Relaxed crystal structures

KNO3 (R3m), relaxed in r2SCANh:
{"group": "R3m", "cell": {"a": 5.434, "c": 8.841}, "sites": [["K", "3a", 0, 0, 0], ["N", "3a", 0, 0, 0.4371], ["O", "9b", 0.1324, -0.1324, 0.4357]]}

K2Hg(NO3)4 (I-42m), relaxed in r2SCANh:
{"group": "I-42m", "cell": {"a": 7.379, "c": 11.236}, "sites": [["Hg", "2a", 0, 0, 0], ["K", "4d", 0, 0.5, 0.25], ["N", "8i", 0.2599, 0.2599, 0.076], ["O", "8i", 0.1637, 0.1637, 0.1478], ["O", "8i", 0.2359, 0.2359, -0.0336], ["O", "8i", 0.3676, 0.3676, 0.116]]}

K2Hg(NO3)4 (P-421c), no spin, relaxed in r2SCANh:
{"group": "P-42_1c", "cell": {"a": 7.647, "c": 11.329}, "sites": [["Hg", "2a", 0, 0, 0], ["K", "4d", 0, 0.5, 0.2125], ["N", "8e", 0.3353, 0.1527, 0.0512], ["O", "8e", 0.2392, 0.1369, 0.14], ["O", "8e", 0.2693, 0.1214, -0.0496], ["O", "8e", 0.4893, 0.1933, 0.0593]]}

KNa(NO3)2 (R3m), relaxed in r2SCANh:
{"group": "R3m", "cell": {"a": 5.2, "c": 17.498}, "sites": [["K", "3a", 0, 0, 0], ["Na", "3a", 0, 0, 0.4942], ["N", "3a", 0, 0, 0.2133], ["N", "3a", 0, 0, 0.7283], ["O", "9b", -0.1383, 0.1383, 0.2127], ["O", "9b", -0.1383, 0.1383, 0.7273]]}

KNa(NO3)2 (R3), no spin, relaxed in r2SCANh:
{"group": "R3", "cell": {"a": 5.257, "c": 17.493}, "sites": [["K", "3a", 0, 0, 0], ["Na", "3a", 0, 0, 0.4923], ["N", "3a", 0, 0, 0.2278], ["N", "3a", 0, 0, 0.738], ["O", "9b", -0.2406, -0.0076, 0.2278], ["O", "9b", -0.1142, 0.158, 0.7371]]}

KNa(NO3)2 (Cc), relaxed in r2SCANh:
{"group": "Cc", "cell": {"a": 8.993, "b": 9.933, "c": 6.42, "beta": 109.02}, "sites": [["K", "4a", 0, 0.1227, 0], ["Na", "4a", 0.5133, 0.1197, -0.0147], ["N", "4a", 0.7692, 0.1215, 0.4789], ["N", "4a", 0.2939, 0.1085, 0.4572], ["O", "4a", 0.9061, 0.1669, 0.5294], ["O", "4a", 0.6579, 0.1827, 0.3482], ["O", "4a", 0.7478, 0.0132, 0.5632], ["O", "4a", 0.4278, 0.1075, 0.5986], ["O", "4a", 0.2261, 0.2171, 0.3915], ["O", "4a", 0.2315, -0.0001, 0.3784]]}

K3Na(NO3)4 (R3), relaxed in r2SCANh:
{"group": "R3", "cell": {"a": 10.661, "c": 8.723}, "sites": [["Na", "3a", 0, 0, 0], ["K", "9b", 0.4923, 0.4931, 0.0224], ["N", "3a", 0, 0, 0.4593], ["O", "9b", -0.0652, 0.0697, 0.458], ["N", "9b", 0.5105, 0.5057, 0.4562], ["O", "9b", 0.4366, 0.5666, 0.4656], ["O", "9b", 0.4495, 0.3712, 0.4427], ["O", "9b", 0.6447, 0.5786, 0.4552]]}

K2Na(NO3)3 (P31), relaxed in r2SCANh:
{"group": "P3_1", "cell": {"a": 9.209, "c": 8.644}, "sites": [["Na", "3a", 0.7606, 0.8862, -0.015], ["K", "3a", 0.1116, 0.5426, -0.0188], ["K", "3a", 0.4488, 0.2249, -0.0087], ["N", "3a", 0.8044, 0.9145, 0.4477], ["N", "3a", 0.1125, 0.566, 0.4121], ["N", "3a", 0.423, 0.2243, 0.4269], ["O", "3a", 0.6593, 0.8901, 0.4282], ["O", "3a", 0.8319, 0.7954, 0.4345], ["O", "3a", 0.9207, 0.0577, 0.4758], ["O", "3a", 0.9767, 0.5639, 0.4234], ["O", "3a", 0.1165, 0.4333, 0.4113], ["O", "3a", 0.2452, 0.7037, 0.3971], ["O", "3a", 0.3027, 0.2465, 0.448], ["O", "3a", 0.4008, 0.0795, 0.4143], ["O", "3a", 0.5678, 0.3479, 0.4137]]}

KNa(NO3)2 (Pc), relaxed in r2SCANh:
{"group": "Pc", "cell": {"a": 6.653, "b": 5.225, "c": 8.588, "beta": 111.65}, "sites": [["Na", "2a", 0, -0.0057, 0], ["K", "2a", 0.4955, 0.5069, 0.2941], ["N", "2a", 0.4499, 0.0002, 0.487], ["O", "2a", 0.5954, 0.0062, 0.4281], ["O", "2a", 0.3674, 0.2032, 0.5116], ["O", "2a", 0.3815, 0.7922, 0.5171], ["N", "2a", 0.9602, 0.5129, 0.7278], ["O", "2a", 0.0648, 0.6023, 0.6464], ["O", "2a", 0.8743, 0.6594, 0.7991], ["O", "2a", 0.9395, 0.276, 0.7356]]}

K3Li(NO3)4 (R3), relaxed in r2SCANh:
{"group": "R3", "cell": {"a": 10.946, "c": 9.109}, "sites": [["Li", "3a", 0, 0, -0.115], ["K", "9b", 0.4833, 0.5098, 0.0096], ["N", "3a", 0, 0, 0.4864], ["O", "9b", -0.0628, 0.0687, 0.4849], ["N", "9b", 0.4821, 0.5158, 0.4987], ["O", "9b", 0.3746, 0.5281, 0.4808], ["O", "9b", 0.472, 0.3994, 0.4778], ["O", "9b", 0.5949, 0.62, 0.5356]]}

K3Li(NO3)4 (R3m), no spin, relaxed in r2SCANh:
{"group": "R3m", "cell": {"a": 10.864, "c": 8.815}, "sites": [["Li", "3a", 0, 0, -0.13], ["K", "9b", 0.496, 0.504, -0.0076], ["N", "3a", 0, 0, 0.4404], ["O", "9b", -0.0662, 0.0662, 0.4394], ["N", "9b", 0.4923, 0.5077, 0.4434], ["O", "9b", 0.4253, 0.5747, 0.4429], ["O", "18c", 0.6237, 0.5747, 0.441]]}

KAg(NO3)2 (R3), relaxed in r2SCANh:
{"group": "R3", "cell": {"a": 5.271, "c": 17.305}, "sites": [["K", "3a", 0, 0, 0], ["Ag", "3a", 0, 0, 0.498], ["N", "3a", 0, 0, 0.2159], ["N", "3a", 0, 0, 0.7254], ["O", "9b", -0.2036, 0.0559, 0.2154], ["O", "9b", -0.1291, 0.1442, 0.7244]]}

K6Ca(NO3)8 (R3m), relaxed in r2SCANh:
{"group": "R3m", "cell": {"a": 10.839, "c": 17.736}, "sites": [["K", "9b", 0.1648, 0.8352, 0], ["K", "9b", 0.1666, 0.8334, 0.4988], ["Ca", "3a", 0, 0, 0.6722], ["N", "3a", 0, 0, 0.4499], ["N", "3a", 0, 0, 0.9421], ["N", "9b", 0.1568, 0.8432, 0.7712], ["N", "9b", 0.1811, 0.8189, 0.2896], ["O", "9b", 0.0891, 0.9109, 0.7709], ["O", "9b", 0.1158, 0.8842, 0.2926], ["O", "9b", 0.2669, 0.7331, 0.1173], ["O", "9b", 0.267, 0.733, 0.6093], ["O", "18c", 0.0891, 0.3772, 0.7727], ["O", "18c", 0.1169, 0.4318, 0.2891]]}

K3Na(NO3)4 (R3), relaxed in r2SCANh:
{"group": "R3", "cell": {"a": 5.333, "c": 70.773}, "sites": [["K", "3a", 0, 0, 0], ["K", "3a", 0, 0, 0.1152], ["K", "3a", 0, 0, 0.2455], ["K", "3a", 0, 0, 0.492], ["K", "3a", 0, 0, 0.6223], ["K", "3a", 0, 0, 0.8687], ["Na", "3a", 0, 0, 0.3761], ["Na", "3a", 0, 0, 0.7445], ["N", "3a", 0, 0, 0.0635], ["N", "3a", 0, 0, 0.1873], ["N", "3a", 0, 0, 0.3176], ["N", "3a", 0, 0, 0.434], ["N", "3a", 0, 0, 0.5641], ["N", "3a", 0, 0, 0.6937], ["N", "3a", 0, 0, 0.8105], ["N", "3a", 0, 0, 0.9408], ["O", "9b", -0.0054, 0.7638, 0.6938], ["O", "9b", 0.0287, 0.2467, 0.0636], ["O", "9b", 0.0636, 0.5275, 0.9844], ["O", "9b", 0.0636, 0.5313, 0.4774], ["O", "9b", 0.0636, 0.5318, 0.2309], ["O", "9b", 0.0636, 0.532, 0.6076], ["O", "9b", 0.0636, 0.5318, 0.8541], ["O", "9b", 0.0639, 0.543, 0.1009]]}

K3Na(NO3)4 (R-3), relaxed in r2SCANh:
{"group": "R-3", "cell": {"a": 5.368, "c": 36.209}, "sites": [["Na", "3a", 0, 0, 0], ["K", "3b", 0, 0, 0.5], ["K", "6c", 0, 0, 0.7404], ["N", "6c", 0, 0, 0.3722], ["N", "6c", 0, 0, 0.1242], ["O", "18f", -0.1218, 0.1455, 0.3725], ["O", "18f", -0.1984, 0.0567, 0.1243]]}
